Relaxed structures: Fm-3m PbF2(111) on Cmcm TlI(010)

8 cells of PbF2(111) on 5 of TlI(010), with [12-3] along [201]; the film is strained by +4.2% and −4.5% in the plane and +0.4% along its normal. The learned potential PET-MAD placed the film on the substrate, for up to three pairs of terminations. DFT then relaxed up to 6 Å on each side of the interface, with the rest of the substrate held and the rest of the film rigid, and the same atoms of each slab alone.

The interface (96 F, 30 I, 48 Pb and 30 Tl atoms), relaxed in r2SCAN+rVV10:
204
Lattice="-9.1852 5.2152 0 -4.5926 -10.4305 0 0 0 51.2" pbc="T T F"
Tl -6.891 -6.531 6.806
Tl -11.484 -1.316 6.806
Tl -6.891 -1.316 6.806
Tl -2.298 -1.316 6.806
Tl -6.891 3.899 6.806
I -4.598 -9.131 7.165
I -9.191 -3.915 7.165
I -4.598 -3.915 7.165
I -9.191 1.3 7.165
I -4.598 1.3 7.165
I -11.475 -6.515 10.117
I -6.882 -6.515 10.117
I -11.475 -1.299 10.117
I -6.882 -1.299 10.117
I -2.289 -1.299 10.117
Tl -4.592 -9.124 10.479
Tl -9.184 -3.909 10.479
Tl -4.592 -3.909 10.479
Tl -9.184 1.306 10.479
Tl -4.592 1.306 10.479
Tl -9.185 -6.519 13.218
Tl -4.593 -6.519 13.218
Tl -9.185 -1.304 13.218
Tl -4.593 -1.304 13.218
Tl -9.185 3.911 13.218
I -11.482 -3.911 13.617
I -6.889 -3.911 13.617
I -2.296 -3.911 13.617
I -6.889 1.304 13.617
I -2.296 1.304 13.617
I -9.185 -6.519 16.539
I -4.593 -6.519 16.539
I -9.185 -1.304 16.539
I -4.593 -1.304 16.539
I -9.185 3.911 16.539
Tl -11.482 -3.911 16.938
Tl -6.889 -3.911 16.938
Tl -2.296 -3.911 16.938
Tl -6.889 1.304 16.938
Tl -2.296 1.304 16.938
Tl -6.888 -1.286 19.637
Tl -2.304 -1.317 19.618
Tl -6.86 -6.535 19.722
Tl -11.472 -1.289 19.715
Tl -6.877 3.875 19.665
I -4.569 -9.156 20.028
I -9.175 -3.926 20.027
I -4.588 -3.908 20.061
I -9.192 1.31 20.093
I -4.576 1.296 20.063
I -11.429 -6.538 23.002
I -11.444 -1.33 23.05
I -6.879 -1.318 22.97
I -2.28 -1.313 22.953
I -6.815 -6.557 23.052
Tl -4.531 -9.218 23.275
Tl -9.07 -3.971 23.269
Tl -4.516 -3.895 23.36
Tl -4.601 1.236 23.372
Tl -9.168 1.299 23.42
F -6.439 1.684 25.824
F -5.186 -2.193 25.924
F -2.419 1.118 25.896
F -10.401 2.339 25.909
F -4.173 -6.053 26.048
F -8.213 -5.372 26.046
F -12.2 -4.704 25.966
F -9.261 -1.509 25.993
Pb -8.722 -7.752 26.627
Pb -2.965 -1.274 26.561
Pb -6.999 -0.641 26.568
Pb -11.071 0.005 26.613
Pb -8.12 3.303 26.584
Pb -4.764 -8.408 26.673
Pb -5.914 -4.523 26.663
Pb -9.939 -3.833 26.676
F -6.536 -6.892 27.547
F -10.54 -6.262 27.528
F -0.725 -0.378 27.52
F -4.717 0.289 27.513
F -8.712 0.929 27.519
F -3.585 -3.63 27.55
F -7.627 -2.971 27.565
F -11.676 -2.304 27.567
F -4.687 -8.492 29.09
F -8.69 -7.831 29.058
F -5.817 -4.594 29.065
F -9.85 -3.946 29.077
F -2.929 -1.328 29.08
F -6.94 -0.685 29.093
F -10.972 -0.022 29.068
F -8.108 3.242 29.056
Pb -6.443 -6.936 30.026
Pb -10.465 -6.298 30.009
Pb -3.542 -3.663 29.981
Pb -7.569 -3.009 30.005
Pb -11.597 -2.365 30.027
Pb -0.696 -0.436 29.987
Pb -4.707 0.225 29.965
Pb -8.711 0.884 29.961
F -4.168 -6.035 30.868
F -8.187 -5.383 30.868
F -12.206 -4.731 30.868
F -1.298 -2.775 30.868
F -5.317 -2.123 30.868
F -9.335 -1.472 30.868
F -2.446 1.136 30.868
F -6.465 1.788 30.868
F -6.4 -6.965 32.555
F -10.419 -6.313 32.555
F -3.53 -3.706 32.555
F -7.548 -3.054 32.555
F -11.567 -2.402 32.555
F -0.659 -0.446 32.555
F -4.678 0.206 32.555
F -8.697 0.858 32.555
Pb -4.134 -6.067 33.424
Pb -8.152 -5.415 33.424
Pb -12.171 -4.764 33.424
Pb -1.264 -2.808 33.424
Pb -5.282 -2.156 33.424
Pb -9.301 -1.504 33.424
Pb -2.412 1.103 33.424
Pb -6.43 1.755 33.424
F -4.742 -8.425 34.286
F -8.761 -7.773 34.286
F -5.891 -4.514 34.286
F -9.909 -3.862 34.286
F -3.02 -1.254 34.286
F -7.039 -0.602 34.286
F -11.057 0.05 34.286
F -8.187 3.309 34.286
F -4.104 -6.096 35.972
F -8.122 -5.444 35.972
F -12.141 -4.792 35.972
F -5.252 -2.184 35.972
F -9.271 -1.533 35.972
F -2.382 1.075 35.972
F -6.4 1.727 35.972
F -10.419 2.379 35.972
Pb -4.708 -8.458 36.842
Pb -8.727 -7.806 36.842
Pb -5.856 -4.546 36.842
Pb -9.875 -3.894 36.842
Pb -2.986 -1.287 36.842
Pb -7.004 -0.635 36.842
Pb -11.023 0.017 36.842
Pb -8.152 3.276 36.842
F -6.465 -6.904 37.703
F -10.483 -6.252 37.703
F -3.594 -3.645 37.703
F -7.613 -2.993 37.703
F -11.631 -2.341 37.703
F -0.724 -0.385 37.703
F -4.742 0.267 37.703
F -8.761 0.919 37.703
F -4.678 -8.486 39.39
F -8.697 -7.834 39.39
F -5.826 -4.575 39.39
F -9.845 -3.923 39.39
F -2.956 -1.315 39.39
F -6.974 -0.663 39.39
F -10.993 -0.011 39.39
F -8.122 3.248 39.39
Pb -6.436 -6.933 40.273
Pb -10.455 -6.281 40.273
Pb -3.566 -3.674 40.273
Pb -7.584 -3.022 40.273
Pb -11.603 -2.37 40.273
Pb -0.695 -0.414 40.273
Pb -4.714 0.237 40.273
Pb -8.732 0.889 40.273
F -4.176 -6.03 41.206
F -8.194 -5.378 41.206
F -12.213 -4.726 41.206
F -1.306 -2.771 41.206
F -5.324 -2.119 41.206
F -9.343 -1.467 41.206
F -2.454 1.141 41.206
F -6.472 1.793 41.206
F -6.379 -6.979 42.726
F -10.398 -6.327 42.726
F -3.509 -3.719 42.726
F -7.527 -3.067 42.726
F -11.546 -2.416 42.726
F -0.639 -0.46 42.726
F -4.657 0.192 42.726
F -8.676 0.844 42.726
Pb -4.12 -6.095 43.67
Pb -8.139 -5.443 43.67
Pb -12.158 -4.791 43.67
Pb -1.25 -2.835 43.67
Pb -5.269 -2.183 43.67
Pb -9.287 -1.531 43.67
Pb -2.398 1.076 43.67
Pb -6.417 1.728 43.67
F -4.712 -8.459 44.342
F -8.731 -7.807 44.342
F -5.86 -4.547 44.342
F -9.879 -3.895 44.342
F -2.99 -1.288 44.342
F -7.009 -0.636 44.342
F -11.027 0.016 44.342
F -8.157 3.276 44.342

The strained slab of Fm-3m PbF2(111) alone (96 F and 48 Pb atoms), relaxed in r2SCAN+rVV10:
144
Lattice="-9.1852 5.2152 0 -4.5926 -10.4305 0 0 0 32" pbc="T T F"
F -4.138 -6.075 6.827
F -8.152 -5.422 6.824
F -12.171 -4.771 6.822
F -1.258 -2.816 6.822
F -5.282 -2.162 6.808
F -9.299 -1.503 6.821
F -2.405 1.093 6.837
F -6.429 1.743 6.826
Pb -4.735 -8.451 7.503
Pb -8.749 -7.804 7.492
Pb -5.883 -4.533 7.498
Pb -9.897 -3.882 7.497
Pb -3.002 -1.282 7.492
Pb -7.025 -0.627 7.497
Pb -11.049 0.026 7.491
Pb -8.176 3.278 7.499
F -6.487 -6.888 8.418
F -10.5 -6.243 8.422
F -3.614 -3.64 8.419
F -7.634 -2.98 8.431
F -11.65 -2.336 8.424
F -0.738 -0.378 8.428
F -4.758 0.271 8.421
F -8.778 0.919 8.421
F -4.671 -8.504 9.937
F -8.687 -7.864 9.929
F -5.82 -4.596 9.931
F -9.836 -3.944 9.926
F -2.941 -1.349 9.929
F -6.964 -0.684 9.931
F -10.983 -0.036 9.934
F -8.115 3.224 9.93
Pb -6.433 -6.947 10.872
Pb -10.446 -6.298 10.872
Pb -3.557 -3.689 10.873
Pb -7.577 -3.035 10.875
Pb -11.594 -2.387 10.873
Pb -0.688 -0.429 10.874
Pb -4.698 0.22 10.873
Pb -8.723 0.879 10.871
F -4.161 -6.043 11.746
F -8.179 -5.391 11.746
F -12.198 -4.739 11.746
F -1.29 -2.783 11.746
F -5.309 -2.131 11.746
F -9.327 -1.479 11.746
F -2.439 1.128 11.746
F -6.457 1.78 11.746
F -6.393 -6.973 13.433
F -10.411 -6.321 13.433
F -3.522 -3.713 13.433
F -7.541 -3.061 13.433
F -11.559 -2.409 13.433
F -0.652 -0.454 13.433
F -4.67 0.198 13.433
F -8.689 0.85 13.433
Pb -4.126 -6.075 14.302
Pb -8.145 -5.423 14.302
Pb -12.163 -4.771 14.302
Pb -1.256 -2.816 14.302
Pb -5.274 -2.164 14.302
Pb -9.293 -1.512 14.302
Pb -2.404 1.096 14.302
Pb -6.423 1.748 14.302
F -4.735 -8.433 15.164
F -8.753 -7.781 15.164
F -5.883 -4.522 15.164
F -9.902 -3.87 15.164
F -3.013 -1.262 15.164
F -7.031 -0.61 15.164
F -11.05 0.042 15.164
F -8.179 3.301 15.164
F -4.096 -6.104 16.851
F -8.115 -5.452 16.851
F -12.133 -4.8 16.851
F -5.244 -2.192 16.851
F -9.263 -1.54 16.851
F -2.374 1.067 16.851
F -6.393 1.719 16.851
F -10.411 2.371 16.851
Pb -4.7 -8.466 17.72
Pb -8.719 -7.814 17.72
Pb -5.849 -4.554 17.72
Pb -9.867 -3.902 17.72
Pb -2.978 -1.294 17.72
Pb -6.997 -0.643 17.72
Pb -11.015 0.009 17.72
Pb -8.145 3.269 17.72
F -6.457 -6.912 18.581
F -10.476 -6.26 18.581
F -3.587 -3.652 18.581
F -7.605 -3 18.581
F -11.624 -2.348 18.581
F -0.716 -0.393 18.581
F -4.735 0.259 18.581
F -8.753 0.911 18.581
F -4.67 -8.494 20.268
F -8.689 -7.842 20.268
F -5.819 -4.583 20.268
F -9.837 -3.931 20.268
F -2.948 -1.323 20.268
F -6.967 -0.671 20.268
F -10.985 -0.019 20.268
F -8.115 3.24 20.268
Pb -6.429 -6.941 21.151
Pb -10.447 -6.289 21.151
Pb -3.558 -3.682 21.151
Pb -7.577 -3.03 21.151
Pb -11.595 -2.378 21.151
Pb -0.688 -0.422 21.151
Pb -4.706 0.23 21.151
Pb -8.725 0.882 21.151
F -4.168 -6.038 22.084
F -8.187 -5.386 22.084
F -12.205 -4.734 22.084
F -1.298 -2.778 22.084
F -5.316 -2.126 22.084
F -9.335 -1.474 22.084
F -2.446 1.133 22.084
F -6.465 1.785 22.084
F -6.372 -6.986 23.604
F -10.39 -6.335 23.604
F -3.501 -3.727 23.604
F -7.52 -3.075 23.604
F -11.538 -2.423 23.604
F -0.631 -0.467 23.604
F -4.649 0.184 23.604
F -8.668 0.836 23.604
Pb -4.113 -6.102 24.549
Pb -8.131 -5.45 24.549
Pb -12.15 -4.798 24.549
Pb -5.261 -2.191 24.549
Pb -9.28 -1.539 24.549
Pb -2.391 1.069 24.549
Pb -6.409 1.72 24.549
Pb -10.428 2.372 24.549
F -4.705 -8.466 25.221
F -8.723 -7.815 25.221
F -5.853 -4.555 25.221
F -9.871 -3.903 25.221
F -2.982 -1.296 25.221
F -7.001 -0.644 25.221
F -11.02 0.008 25.221
F -8.149 3.268 25.221
